Relaxed point defects in TiSO5 (Pnma)

Each is one defect in a periodic cell, named by the atoms that it adds and removes. Nearby atoms may have rearranged, and its site needn't be the most stable one. Unless it was free, the lattice is the bulk crystal's, which may come from another functional.

O in place of one Ti atom (O41S8Ti7, charge +1, atomic moments summing to 0.8 μB), loosely relaxed in r2SCAN:
56
Lattice="-7.2614 -6.4011 0 7.2614 -6.4011 0 0 -6.4011 7.3188" pbc="T T T"
O -2.11 -4.83 0.049
O 5.386 -4.815 0.039
O 2.1 -8.18 0.113
O -0.342 -8.082 0.115
O -5.167 -8.019 0.076
O -0.349 -1.557 0.106
S 0.881 -8.008 0.925
S -6.378 -7.934 0.934
O 2.62 -10.968 0.963
O 2.712 -4.781 1.191
Ti -2.847 -11.234 1.646
O 1.603 -10.9 1.586
O 0.916 -6.737 1.652
O 0.919 -13.224 1.823
O -2.621 -9.233 1.845
O 4.605 -6.816 1.823
Ti 0.973 -4.701 1.787
O 0.863 -2.798 1.754
O 4.591 -9.201 1.881
O -2.736 -6.846 1.854
O 0.851 -9.025 2.002
Ti -2.451 -4.827 1.996
O -0.832 -4.847 2.481
O -0.97 -11.136 2.736
S -2.719 -8.039 2.724
S 4.545 -7.992 2.724
O -3.967 -8.091 3.49
O 3.302 -7.977 3.49
O -1.522 -14.365 3.587
O -3.309 -11.256 3.615
O 3.777 -11.254 3.61
O -1.532 -8.001 3.587
O 1.55 -4.786 3.668
O 1.379 -11.224 3.994
S -4.491 -11.235 4.517
S 2.648 -11.242 4.63
O 0.91 -14.425 5.03
O 0.889 -8.076 5.012
O -1.146 -16.431 5.414
Ti 2.571 -14.422 5.423
O -4.496 -12.419 5.352
O -4.425 -10.057 5.366
O -1.086 -5.989 5.424
Ti -1.112 -14.422 5.547
O 2.875 -12.429 5.486
O 2.913 -10.054 5.474
Ti 2.543 -8.073 5.453
O -0.923 -12.393 5.613
O -1.036 -10.045 5.558
Ti -1.107 -7.989 5.573
O -2.748 -14.347 6.016
O -2.75 -8.05 6.04
S 6.438 -11.199 6.236
S -0.947 -11.197 6.431
O 0.473 -17.563 6.806
O 0.296 -11.121 7.234

O in place of one Ti atom (O41S8Ti7, charge +3, atomic moments summing to 0.8 μB), loosely relaxed in r2SCAN:
56
Lattice="-7.2614 -6.4011 0 7.2614 -6.4011 0 0 -6.4011 7.3188" pbc="T T T"
O 0.24 -4.606 0.036
O -5.159 -8.083 0.12
O -2.168 -4.725 0.066
O -0.381 -1.749 0.054
O -0.278 -8.196 0.184
O 2.157 -8.001 0.171
S 0.84 -1.731 0.815
O 2.609 -10.649 0.955
S 0.933 -7.936 0.957
O -0.22 -12.277 1.185
O 2.623 -4.73 1.277
O 0.811 -13.046 1.614
O 1.638 -10.559 1.654
O 0.802 -6.669 1.689
Ti -3.022 -11.167 1.755
O -2.695 -9.199 1.829
O -2.777 -6.791 1.817
O 4.602 -9.131 1.9
O 4.604 -6.735 1.913
Ti 0.824 -4.742 1.94
O 0.856 -2.674 1.919
Ti -2.562 -4.767 1.99
O 1.032 -8.888 2.127
O -0.927 -4.764 2.552
S -2.747 -7.989 2.678
S 4.59 -7.943 2.767
O -3.957 -8.021 3.513
O -1.503 -7.973 3.472
O -1.465 -14.338 3.607
O 3.673 -11.194 3.569
O 3.342 -7.944 3.554
O -3.355 -11.165 3.686
O 1.493 -4.829 3.74
O 1.279 -11.342 3.937
S -4.541 -11.208 4.6
S 2.533 -11.245 4.593
O 0.879 -14.398 5.046
O 0.855 -7.99 5.012
Ti -0.824 -8.109 5.31
O -4.5 -12.393 5.428
O -4.574 -10.032 5.437
O 2.713 -10.04 5.422
Ti -0.765 -14.408 5.502
Ti 2.871 -14.367 5.521
O 2.849 -12.392 5.471
O -1.017 -10.103 5.52
Ti 2.878 -8.07 5.486
O -1.152 -6.062 5.468
O -0.816 -16.514 5.569
O -0.929 -12.44 5.804
O -2.751 -14.489 5.993
O -2.749 -8.093 5.964
S 6.205 -11.313 6.322
S -0.968 -11.173 6.502
O 0.242 -17.869 7.22
O 5.1 -11.202 7.271

O in place of one Ti atom (O41S8Ti7, charge -1, atomic moments summing to 2.5 μB), loosely relaxed in r2SCAN:
56
Lattice="-7.2614 -6.4011 0 7.2614 -6.4011 0 0 -6.4011 7.3188" pbc="T T T"
O -2.01 -4.808 0.036
O -0.379 -7.989 0.085
O 2.057 -8.044 0.103
O -5.186 -7.938 0.114
O -0.363 -1.588 0.12
O -4.4 -4.83 0.775
S -6.405 -7.981 0.982
S 0.827 -8.024 0.962
O 2.768 -4.839 1.293
O 1.919 -11.208 1.553
O 0.847 -6.731 1.693
Ti 1.088 -4.812 1.745
O 0.882 -2.889 1.68
Ti -2.639 -11.174 1.773
O 0.814 -13.342 1.935
O -2.589 -9.195 1.907
O 4.542 -9.191 1.892
O 0.774 -9.086 1.886
O -2.71 -6.827 1.893
O 4.536 -6.824 1.853
Ti -2.448 -4.798 1.985
O -0.947 -11.429 2.442
O -0.848 -4.801 2.473
S 4.516 -7.991 2.745
S -2.701 -8.002 2.774
O -3.947 -8.06 3.536
O 3.285 -7.992 3.54
O -1.542 -14.37 3.593
O 3.787 -11.201 3.645
O -1.513 -7.964 3.635
O -3.316 -11.17 3.723
O 1.525 -4.79 3.69
O 1.376 -11.172 4.036
S -4.534 -11.189 4.557
S 2.65 -11.191 4.645
O 0.895 -14.362 5.018
O 0.893 -8.03 5.047
O -1.084 -16.401 5.419
O -4.532 -12.378 5.394
O -4.548 -10.016 5.417
Ti 2.537 -14.361 5.503
O -0.949 -12.362 5.536
O 2.884 -12.39 5.496
O 2.904 -10.009 5.515
Ti 2.545 -8.036 5.499
O -1.1 -5.967 5.452
Ti -1.103 -14.4 5.562
O -0.958 -10.011 5.559
Ti -1.101 -7.967 5.608
O -2.749 -14.316 6.035
O -2.754 -8.065 6.051
S 6.346 -11.173 6.303
S -0.877 -11.195 6.394
O 0.332 -17.575 6.975
O 0.392 -11.201 7.148
O 5.167 -11.149 7.249

O in place of one Ti atom (O41S8Ti7, charge -3, atomic moments summing to 0.8 μB), loosely relaxed in r2SCAN:
56
Lattice="-7.2614 -6.4011 0 7.2614 -6.4011 0 0 -6.4011 7.3188" pbc="T T T"
O -5.205 -8.022 0.096
O -0.372 -8.011 0.071
O 2.057 -7.976 0.096
O -0.373 -1.568 0.071
O -4.205 -4.804 0.581
S -6.432 -7.965 0.967
S 0.83 -8.032 0.967
O 2.632 -4.798 1.361
O 0.788 -6.773 1.732
O 0.776 -2.829 1.72
O 0.85 -13.26 1.835
O 2.478 -11.199 1.755
O 0.841 -9.146 1.825
Ti 0.979 -4.8 1.766
Ti -2.538 -11.201 1.883
O -2.793 -9.157 1.867
O 4.434 -9.182 1.871
O -2.831 -6.819 1.874
O 4.463 -6.843 1.872
Ti -2.688 -4.8 1.878
O -0.986 -4.802 2.297
O -1.064 -11.204 2.576
S -2.793 -7.995 2.739
S 4.468 -8.008 2.739
O -1.57 -14.434 3.567
O -3.996 -8.007 3.583
O -1.569 -7.969 3.567
O 3.264 -8.004 3.583
O -3.414 -11.196 3.785
O 1.407 -4.796 3.757
O 4.011 -11.197 3.874
O 1.541 -11.2 4.022
S -4.632 -11.198 4.591
S 2.776 -11.2 4.714
O 0.905 -14.358 5.006
O 0.904 -8.039 5.006
O -4.632 -12.387 5.438
O -0.839 -12.382 5.443
O -4.634 -10.013 5.443
O -1.022 -16.41 5.481
Ti -1.081 -14.414 5.532
Ti 2.546 -14.355 5.518
O -0.831 -10.015 5.452
Ti -1.081 -7.984 5.532
Ti 2.544 -8.045 5.518
O -1.027 -5.987 5.473
O 2.914 -12.398 5.603
O 2.911 -10.003 5.606
O -2.728 -14.27 6.006
O -2.728 -8.13 6.007
S -0.815 -11.201 6.306
S 6.385 -11.202 6.362
O 0.367 -17.607 7.042
O 0.438 -11.209 7.09
O -1.977 -11.2 7.181
O 5.2 -11.202 7.267

O in place of one S atom (O41S7Ti8, charge +2, atomic moments summing to 1.7 μB), loosely relaxed in r2SCAN:
56
Lattice="-7.2614 -6.4011 0 7.2614 -6.4011 0 0 -6.4011 7.3188" pbc="T T T"
O -5.179 -8.01 0.1
O -0.394 -7.824 0.065
O -0.336 -1.455 0.108
O 1.777 -11.219 0.295
S 0.836 -7.975 0.878
S -6.388 -7.963 0.964
O 2.686 -4.688 1.229
O 2.731 -11.131 1.351
O 0.71 -9.136 1.744
O 0.999 -6.793 1.714
Ti -2.757 -11.253 1.752
Ti 1.017 -4.771 1.779
O 0.787 -2.782 1.769
O 0.946 -13.245 1.886
Ti 0.845 -11.173 1.875
O -2.658 -9.207 1.895
O 4.298 -6.865 1.867
O -2.776 -6.846 1.891
Ti -2.552 -4.832 1.937
O -0.982 -11.306 1.98
O 4.61 -9.204 1.957
O -0.894 -4.88 2.361
S -2.711 -8.026 2.745
S 4.439 -8.008 2.765
O -1.636 -14.212 3.634
O -3.925 -8.077 3.598
O 3.223 -8.143 3.597
O -1.507 -7.949 3.612
O -3.271 -11.251 3.682
O 1.558 -4.841 3.692
O 3.846 -11.268 3.787
O 1.41 -11.125 3.757
S -4.485 -11.259 4.527
S 2.618 -11.251 4.6
O 0.765 -14.635 4.85
O 0.875 -7.996 4.996
O 0.064 -15.714 5.198
O -4.469 -12.456 5.366
O 2.501 -12.493 5.374
O -4.458 -10.075 5.387
Ti 2.907 -14.471 5.544
O -0.997 -12.241 5.501
O 2.649 -10.111 5.523
Ti 2.613 -8.08 5.511
Ti -0.866 -7.892 5.487
Ti -1.184 -14.187 5.558
O -0.997 -9.902 5.603
O -0.916 -5.896 5.557
O -2.8 -14.558 6.046
O -2.736 -7.935 6.067
S -0.964 -11.098 6.432
O 6.125 -11.585 6.673
O 4.823 -11.561 7.04
O 0.28 -11.154 7.209
O 2.004 -14.53 7.303
O -2.155 -11.16 7.301

O in place of one S atom (O41S7Ti8, charge +4, atomic moments summing to 3.4 μB), loosely relaxed in r2SCAN:
56
Lattice="-7.2614 -6.4011 0 7.2614 -6.4011 0 0 -6.4011 7.3188" pbc="T T T"
O -5.202 -7.996 0.075
O -2.166 -4.677 0.057
O -0.361 -1.489 0.112
O 1.853 -11.243 0.311
S 0.843 -8.033 0.804
S -6.401 -7.969 0.942
O 2.69 -4.724 1.197
O 2.687 -11.128 1.324
O 0.904 -6.831 1.616
O 0.726 -9.204 1.668
Ti 1.016 -4.785 1.743
O 0.929 -13.209 1.837
Ti -2.808 -11.22 1.765
O 0.82 -2.77 1.782
O -2.673 -9.187 1.898
O 4.315 -6.86 1.87
O -2.777 -6.814 1.88
Ti 0.746 -11.2 1.986
O 4.574 -9.217 1.997
Ti -2.477 -4.823 2.012
O -1 -11.3 2.085
O -0.847 -4.861 2.452
S -2.712 -7.998 2.743
S 4.405 -7.997 2.774
O 3.184 -8.113 3.595
O -3.929 -8.039 3.602
O -1.511 -7.914 3.606
O -1.679 -14.217 3.683
O -3.273 -11.25 3.681
O 1.563 -4.861 3.656
O 3.809 -11.297 3.796
O 1.368 -11.128 3.792
O 0.745 -14.98 4.491
S -4.494 -11.261 4.517
S 2.6 -11.258 4.63
O -0.006 -15.885 4.862
O 0.845 -7.999 4.962
O 2.45 -12.505 5.395
O -4.488 -12.444 5.371
O -4.489 -10.061 5.364
Ti 2.972 -14.449 5.543
O 2.645 -10.109 5.532
Ti 2.534 -8.068 5.479
Ti -0.888 -7.84 5.49
Ti -1.339 -14.07 5.595
O -1.09 -12.202 5.559
O -1.047 -9.867 5.598
O -0.821 -5.866 5.609
O -2.861 -14.479 6.142
O -2.72 -7.876 6.1
S -1.008 -11.022 6.468
O 6.154 -11.526 6.71
O 4.86 -11.576 7.065
O -0.346 -14.382 7.228
O 0.259 -11.104 7.204
O 2.037 -14.564 7.266

O in place of one S atom (O41S7Ti8, charge -2), loosely relaxed in r2SCAN:
56
Lattice="-7.2614 -6.4011 0 7.2614 -6.4011 0 0 -6.4011 7.3188" pbc="T T T"
O 2.125 -8.017 0.079
O -5.109 -8.199 0.16
O -0.282 -1.943 0.246
S 0.863 -8.106 0.854
S 0.962 -1.799 1.03
O 2.73 -11.252 1.232
O 2.632 -4.812 1.393
Ti 1.021 -11.37 1.555
O 0.899 -9.299 1.692
O 0.787 -6.937 1.746
O 4.328 -6.773 1.69
O 0.927 -13.372 1.816
Ti -2.607 -11.134 1.756
O -2.633 -9.106 1.949
O 4.455 -9.11 1.925
O -2.659 -6.757 1.877
Ti 1.009 -4.94 1.884
Ti -2.613 -4.697 1.869
O 1 -2.894 1.986
O -0.917 -11.309 2.089
O -0.955 -4.765 2.332
S 4.425 -7.844 2.669
S -2.638 -7.908 2.778
O -1.628 -14.051 3.458
O 3.204 -7.843 3.515
O 1.462 -11.407 3.614
O -3.885 -7.889 3.57
O -1.441 -7.871 3.633
O -3.296 -11.144 3.737
O 3.872 -11.114 3.727
O 1.547 -4.98 3.806
S 2.609 -11.183 4.494
S -4.48 -11.197 4.607
O -0.724 -16.176 4.858
O 1.031 -14.208 4.974
O 2.412 -9.936 5.228
O 0.828 -7.676 5.167
Ti -0.896 -14.612 5.29
O -4.558 -9.968 5.389
Ti 2.69 -14.298 5.475
O -4.34 -12.319 5.533
O 2.743 -12.26 5.472
O -0.817 -9.999 5.521
Ti 2.737 -7.955 5.509
O -1.013 -12.341 5.586
Ti -0.884 -8.053 5.646
O -2.824 -14.552 5.871
O -2.651 -7.842 5.985
O 5.54 -11.505 6.249
S -0.906 -11.185 6.414
O 6.524 -12.369 6.822
O 0.512 -18.051 7.043
O 4.648 -11.045 7.219
O -0.311 -14.536 7.311
O 0.306 -11.221 7.258
O -2.119 -11.02 7.255

O in place of one S atom (O41S7Ti8, charge -4), loosely relaxed in r2SCAN:
56
Lattice="-7.2614 -6.4011 0 7.2614 -6.4011 0 0 -6.4011 7.3188" pbc="T T T"
O -0.301 -8.23 0.045
O -2.094 -4.56 0.009
O 2.137 -8.158 0.063
O -5.164 -8.173 0.183
O -0.344 -1.677 0.231
S 0.897 -8.114 0.87
S -6.374 -8.069 1.029
O 2.635 -4.707 1.376
Ti 0.991 -11.219 1.476
O 2.914 -11.152 1.477
O 0.878 -6.856 1.612
Ti -2.689 -11.228 1.684
O 4.24 -6.873 1.727
O 0.979 -13.256 1.822
O -2.688 -6.822 1.808
Ti 0.928 -4.845 1.839
O -0.956 -11.278 1.943
O -2.692 -9.172 1.878
O 0.938 -9.184 1.861
Ti -2.647 -4.736 1.951
O 0.842 -2.791 1.965
O 4.742 -9.14 2.124
O -0.85 -4.946 2.366
S -2.686 -7.972 2.705
S 4.466 -7.86 2.772
O -3.928 -7.943 3.508
O -1.662 -13.814 3.573
O 3.23 -7.995 3.575
O -1.495 -7.946 3.56
O -3.3 -11.304 3.708
O 1.521 -11.288 3.73
O 1.529 -5.013 3.773
O 3.967 -11.259 3.871
S -4.496 -11.286 4.565
S 2.671 -11.247 4.6
O 6.314 -9.695 4.701
O 0.977 -14.306 4.988
O 0.871 -7.889 5.118
Ti -0.928 -14.586 5.335
O -4.51 -10.038 5.31
O 2.628 -10.045 5.439
Ti 2.685 -14.412 5.453
O -4.41 -12.39 5.514
O 2.691 -12.397 5.506
O -0.891 -9.945 5.522
Ti 2.707 -8.043 5.573
Ti -0.955 -7.802 5.574
O -0.964 -12.308 5.706
O -1.041 -6.007 5.79
O -2.822 -14.494 5.978
O -2.76 -8.048 5.96
S -0.914 -11.076 6.436
O 5.784 -11.287 6.47
O 4.542 -11.489 7.142
O 0.903 -17.537 7.159
O 0.336 -11.036 7.253

O in place of one S atom (O41S7Ti8, charge -6), loosely relaxed in r2SCAN:
56
Lattice="-7.2614 -6.4011 0 7.2614 -6.4011 0 0 -6.4011 7.3188" pbc="T T T"
O 0.717 -11.07 0.007
O -2.128 -4.968 0.026
O 2.124 -8.055 0.088
O -0.303 -7.998 0.144
O -5.091 -7.843 0.272
O -0.28 -1.288 0.255
S 0.919 -7.97 0.938
S -6.348 -7.831 1.062
O 2.656 -4.703 1.323
O 2.88 -11.2 1.533
Ti -2.634 -11.321 1.582
Ti 0.91 -11.111 1.638
O -2.835 -9.223 1.592
O 0.965 -6.746 1.729
O 4.163 -6.91 1.83
Ti 0.945 -4.696 1.791
O 0.844 -2.677 1.827
O 0.945 -9.068 1.9
O 1.013 -13.145 2.033
O 4.611 -9.211 2
Ti -2.665 -4.934 1.981
O -2.557 -6.932 2.056
O -0.957 -11.22 2.233
O -0.858 -4.676 2.26
S -2.741 -8.257 2.686
S 4.437 -7.989 2.77
O -4.04 -8.195 3.415
O -1.628 -14.037 3.523
O -1.657 -8.625 3.555
O 3.255 -8.149 3.644
O -3.337 -11.241 3.727
O 1.511 -4.616 3.73
O 3.98 -11.276 3.905
O 1.574 -10.938 3.879
O -0.623 -6.432 4.163
S -4.539 -11.178 4.55
S 2.74 -11.15 4.707
O 0.916 -14.338 4.973
O -1.102 -16.15 5.122
O 0.965 -8.135 5.286
Ti -0.975 -14.546 5.439
Ti 2.669 -14.422 5.435
O -4.661 -12.382 5.356
Ti -0.945 -7.458 5.417
O 2.602 -12.353 5.514
O -0.889 -12.207 5.486
O -4.448 -10.048 5.478
O 2.929 -10.033 5.648
Ti 2.701 -8.017 5.631
O -1.109 -9.848 5.819
O -2.856 -7.842 5.79
O -2.778 -14.219 6.061
O 5.782 -12.061 6.159
S -0.968 -11.129 6.435
O 0.314 -11.135 7.229
O 5.003 -11.74 7.253

O in place of one S atom (O41S7Ti8, charge +3, atomic moments summing to 2.5 μB), loosely relaxed in r2SCAN:
56
Lattice="-7.2614 -6.4011 0 7.2614 -6.4011 0 0 -6.4011 7.3188" pbc="T T T"
O -2.145 -4.777 0.027
O -5.194 -8.007 0.084
O -0.42 -7.861 0.058
O -0.366 -1.504 0.133
O 1.803 -11.21 0.271
S 0.816 -7.989 0.855
S -6.394 -7.964 0.954
O 2.676 -4.705 1.202
O 2.663 -11.153 1.265
Ti -2.818 -11.267 1.7
O 0.724 -9.19 1.702
O 0.965 -6.82 1.712
O 0.936 -13.191 1.826
O 4.284 -6.883 1.828
Ti 1.007 -4.773 1.778
O 0.824 -2.757 1.802
O -2.668 -9.208 1.884
O 4.527 -9.24 1.942
O -2.776 -6.832 1.89
O -0.998 -11.314 2.029
Ti 0.738 -11.17 1.981
Ti -2.486 -4.841 1.971
O -0.867 -4.859 2.44
S -2.719 -8.029 2.741
S 4.401 -8.02 2.74
O -1.662 -14.246 3.591
O -3.95 -8.069 3.576
O 3.179 -8.125 3.567
O -1.52 -7.952 3.612
O -3.271 -11.265 3.651
O 1.565 -4.841 3.664
O 3.807 -11.287 3.771
O 1.374 -11.123 3.774
S -4.479 -11.259 4.504
S 2.605 -11.256 4.617
O 0.747 -14.607 4.828
O 0.841 -7.988 5.024
O 0.071 -15.695 5.174
O 2.467 -12.496 5.379
O -4.474 -12.445 5.358
O -4.448 -10.07 5.361
Ti 2.872 -14.478 5.514
Ti -1.214 -14.2 5.526
O -1.011 -12.251 5.522
O 2.634 -10.111 5.517
Ti 2.586 -8.061 5.48
Ti -0.9 -7.91 5.514
O -1.034 -9.909 5.62
O -0.782 -5.88 5.647
O -2.822 -14.56 6.004
O -2.77 -7.901 6.013
S -0.975 -11.108 6.445
O 6.081 -11.404 6.573
O 4.826 -11.616 7.053
O 0.275 -11.139 7.22
O 1.99 -14.527 7.287

O in place of one S atom (O41S7Ti8, charge +1, atomic moments summing to 0.9 μB), loosely relaxed in r2SCAN:
56
Lattice="-7.2614 -6.4011 0 7.2614 -6.4011 0 0 -6.4011 7.3188" pbc="T T T"
O 2.012 -8.139 0.012
O -5.181 -8.022 0.109
O -0.395 -7.8 0.088
O -0.343 -1.434 0.142
O 1.762 -11.227 0.284
S 0.831 -7.981 0.89
S -6.385 -7.965 0.976
O 2.677 -4.682 1.231
O 2.716 -11.131 1.359
Ti -2.726 -11.253 1.662
O 0.693 -9.151 1.75
O 1.013 -6.809 1.741
O 4.258 -6.872 1.819
Ti 1.022 -4.784 1.781
O 0.777 -2.791 1.77
O 0.972 -13.255 1.908
Ti 0.841 -11.188 1.876
O -2.636 -9.2 1.889
O -2.786 -6.843 1.895
Ti -2.553 -4.827 1.928
O -0.973 -11.345 2.038
O 4.618 -9.203 1.955
O -0.904 -4.893 2.365
S -2.711 -8.028 2.746
S 4.43 -7.99 2.743
O -1.652 -14.152 3.594
O -3.938 -8.095 3.58
O 3.209 -8.145 3.57
O -1.516 -7.936 3.617
O -3.271 -11.249 3.663
O 1.56 -4.866 3.684
O 3.842 -11.268 3.785
O 1.411 -11.135 3.756
S -4.47 -11.27 4.507
S 2.617 -11.258 4.603
O 0.779 -14.587 4.887
O 0.871 -8.004 5.038
O 0.01 -15.718 5.172
O -4.452 -12.46 5.358
O 2.506 -12.502 5.371
O -4.468 -10.085 5.374
Ti 2.846 -14.501 5.528
Ti -1.154 -14.23 5.532
O -1.001 -12.246 5.498
O 2.638 -10.122 5.523
Ti 2.609 -8.078 5.498
Ti -0.893 -7.828 5.517
O -0.986 -9.896 5.641
O -0.892 -5.904 5.596
O -2.793 -14.588 5.999
O -2.774 -7.943 6.012
S -0.962 -11.113 6.429
O 6.234 -11.518 6.707
O 4.882 -11.428 7.08
O 0.28 -11.186 7.22
O -2.154 -11.178 7.306

O in place of one S atom (O41S7Ti8, charge -1, atomic moments summing to 0.9 μB), loosely relaxed in r2SCAN:
56
Lattice="-7.2614 -6.4011 0 7.2614 -6.4011 0 0 -6.4011 7.3188" pbc="T T T"
O -0.312 -7.964 0.018
O 2.134 -7.926 0.074
O -5.082 -8.175 0.16
O -0.25 -2.018 0.256
S 0.878 -8.041 0.853
S 0.988 -1.803 1.031
O 2.727 -11.284 1.196
O 2.668 -4.88 1.396
Ti 1.051 -11.35 1.569
O 0.888 -9.308 1.583
O 0.906 -13.357 1.789
O 4.416 -9.121 1.827
O 0.837 -6.94 1.829
O 4.421 -6.761 1.768
Ti -2.581 -4.716 1.831
Ti -2.659 -11.14 1.925
O -2.686 -9.122 1.923
O -2.643 -6.764 1.891
Ti 1.015 -4.927 1.867
O -0.95 -11.246 2.008
O 1.078 -2.885 2.003
O -0.938 -4.727 2.355
S 4.462 -7.916 2.666
S -2.638 -7.927 2.777
O -1.57 -14.274 3.45
O 3.249 -7.89 3.515
O 1.401 -11.336 3.559
O -3.887 -7.905 3.567
O -1.437 -7.942 3.615
O 3.815 -11.082 3.674
O -3.247 -11.133 3.783
O 1.582 -4.933 3.814
S 2.562 -11.153 4.444
S -4.475 -11.186 4.647
O 1.024 -14.287 4.966
O 0.854 -7.681 5.138
O -0.689 -16.282 5.249
O 2.385 -9.933 5.219
Ti -0.877 -14.654 5.353
O 2.653 -12.256 5.395
O -4.509 -9.972 5.441
Ti 2.699 -14.285 5.465
O -4.321 -12.327 5.535
O -0.958 -12.331 5.546
Ti 2.744 -7.96 5.508
O -0.815 -9.978 5.558
Ti -0.853 -7.988 5.667
O -2.808 -14.545 5.874
O -2.65 -7.755 5.954
O 5.004 -11.368 6.157
S -0.877 -11.189 6.398
O 6.657 -12.524 6.842
O 0.508 -18.234 6.958
O 4.518 -10.746 7.11
O 0.328 -11.239 7.271
O -2.098 -11.085 7.252

O in place of one S atom (O41S7Ti8, charge -3, atomic moments summing to 0.9 μB), loosely relaxed in r2SCAN:
56
Lattice="-7.2614 -6.4011 0 7.2614 -6.4011 0 0 -6.4011 7.3188" pbc="T T T"
O -2.105 -4.596 0.006
O -0.3 -8.203 0.069
O 2.139 -8.16 0.068
O -5.18 -8.11 0.165
O -0.365 -1.619 0.19
S 0.904 -8.094 0.888
S -6.394 -8.029 1.003
O 2.671 -4.696 1.316
Ti 0.984 -11.188 1.524
O 2.907 -11.148 1.485
O 0.91 -6.827 1.616
Ti -2.717 -11.239 1.734
O 0.938 -13.234 1.823
O 4.244 -6.861 1.757
O -2.684 -6.826 1.825
Ti 0.932 -4.82 1.814
O -2.712 -9.18 1.873
O 0.942 -9.155 1.889
O 0.823 -2.773 1.911
O -0.981 -11.25 1.973
Ti -2.656 -4.747 1.958
O 4.735 -9.144 2.107
O -0.829 -4.921 2.339
S -2.704 -7.984 2.707
S 4.474 -7.877 2.782
O -3.938 -7.953 3.516
O -1.646 -13.852 3.582
O -1.5 -7.975 3.561
O 3.241 -8.011 3.586
O -3.289 -11.285 3.708
O 1.538 -4.924 3.742
O 1.516 -11.273 3.757
O 3.964 -11.275 3.875
S -4.5 -11.254 4.558
S 2.673 -11.242 4.617
O 6.232 -9.724 4.819
O 0.963 -14.335 4.993
O 0.847 -7.924 5.103
O -4.477 -10.025 5.332
Ti -0.958 -14.582 5.377
Ti 2.651 -14.402 5.464
O -4.455 -12.38 5.478
O 2.687 -12.392 5.529
O -0.922 -9.982 5.511
O 2.662 -10.041 5.459
Ti -0.968 -7.946 5.534
Ti 2.707 -8.03 5.567
O -0.94 -5.972 5.631
O -0.964 -12.334 5.695
O -2.839 -14.453 6.007
O -2.74 -8.011 5.95
S -0.927 -11.114 6.438
O 5.899 -11.401 6.46
O 4.704 -11.638 7.096
O 0.854 -17.496 7.203
O 0.331 -11.039 7.231

O in place of one S atom (O41S7Ti8, charge -5, atomic moments summing to 0.9 μB), loosely relaxed in r2SCAN:
56
Lattice="-7.2614 -6.4011 0 7.2614 -6.4011 0 0 -6.4011 7.3188" pbc="T T T"
O -2.102 -4.812 0.01
O 2.119 -7.948 0.092
O -0.311 -8.046 0.187
O -5.116 -7.931 0.218
O -0.293 -1.676 0.257
S -6.345 -7.959 1.047
S 0.925 -7.97 0.956
O 2.674 -4.729 1.256
O 2.904 -11.323 1.474
Ti 0.952 -11.11 1.5
Ti -2.708 -11.256 1.596
O -2.866 -9.167 1.69
O 4.334 -6.874 1.827
O 0.906 -6.765 1.786
Ti 0.937 -4.73 1.808
O 0.9 -13.157 1.87
O 1.034 -9.091 1.889
Ti -2.667 -4.855 1.944
O -0.973 -11.164 1.972
O 4.538 -9.197 1.966
O -2.453 -6.863 2.008
O 1.007 -2.702 1.957
O -0.816 -4.667 2.291
S -2.696 -8.133 2.71
S 4.467 -7.979 2.766
O -3.969 -7.98 3.461
O -1.591 -14.187 3.562
O -1.592 -8.491 3.575
O 3.248 -8.035 3.6
O -3.287 -11.243 3.665
O 1.503 -11.016 3.743
O 1.553 -4.783 3.729
O 3.934 -11.136 3.853
S -4.473 -11.186 4.529
S 2.658 -11.122 4.604
O -1.082 -6.186 4.554
O 0.91 -14.423 5.022
O 0.903 -7.922 5.198
O -1.111 -16.282 5.332
O -4.405 -9.986 5.347
Ti 2.646 -14.365 5.427
O -4.476 -12.328 5.427
O 2.595 -12.343 5.404
Ti -1.006 -14.66 5.517
Ti -1.04 -7.572 5.528
O -0.883 -12.306 5.588
O 2.713 -10.002 5.551
O -0.998 -9.929 5.637
Ti 2.661 -7.968 5.583
O -2.829 -14.325 6.049
O -2.851 -7.919 5.95
S -0.926 -11.13 6.414
O 5.966 -12.28 6.751
O 4.779 -11.719 7.098
O 0.878 -17.324 7.19
O 0.338 -11.094 7.238

Ti in place of one O atom (O39S8Ti9, charge +2), loosely relaxed in r2SCAN:
56
Lattice="-7.2614 -6.4011 0 7.2614 -6.4011 0 0 -6.4011 7.3188" pbc="T T T"
O -5.148 -7.906 0.018
O -0.332 -8.037 0.098
O 2.123 -7.982 0.115
O -0.299 -1.666 0.119
S 0.949 -1.659 0.89
S 0.894 -8.08 1.008
O 2.77 -4.895 1.323
O 2.677 -10.99 1.397
Ti 0.951 -11.395 1.725
O 1.054 -2.842 1.719
O 0.905 -13.305 1.83
Ti -2.855 -11.161 1.753
O -2.88 -9.116 1.764
O 4.586 -9.087 1.812
O 0.847 -6.791 1.792
Ti -2.763 -4.698 1.832
O -2.757 -6.746 1.873
Ti 0.797 -4.851 1.868
O 4.801 -6.72 1.954
O -0.93 -4.732 2.278
O -0.672 -10.71 2.35
S -2.822 -7.969 2.662
S 4.656 -7.952 2.735
O -1.549 -8.091 3.489
O 3.394 -7.915 3.516
O -1.428 -14.496 3.6
O -3.967 -7.943 3.564
O -3.319 -11.126 3.721
O 1.501 -4.74 3.71
O 3.919 -11.172 3.762
O 1.485 -11.03 3.81
Ti -0.013 -9.485 3.76
S -4.55 -11.154 4.552
S 2.745 -11.147 4.652
O 0.917 -8.229 4.723
O 0.898 -14.403 5.024
O -4.568 -12.357 5.382
O 2.676 -12.358 5.44
O -4.549 -10.005 5.445
O -0.896 -16.454 5.52
Ti -0.807 -14.464 5.51
O -0.939 -12.429 5.516
O -0.939 -10.083 5.479
O 2.805 -9.999 5.535
Ti 2.859 -7.939 5.467
O -0.838 -5.996 5.503
Ti 2.692 -14.395 5.571
Ti -1.035 -7.981 5.574
O -2.746 -14.392 5.936
O -2.776 -7.993 5.987
S -0.943 -11.286 6.405
S 6.384 -11.229 6.374
O 0.371 -17.625 7.188
O -2.161 -11.208 7.21
O 0.283 -11.227 7.207
O 5.199 -11.247 7.238
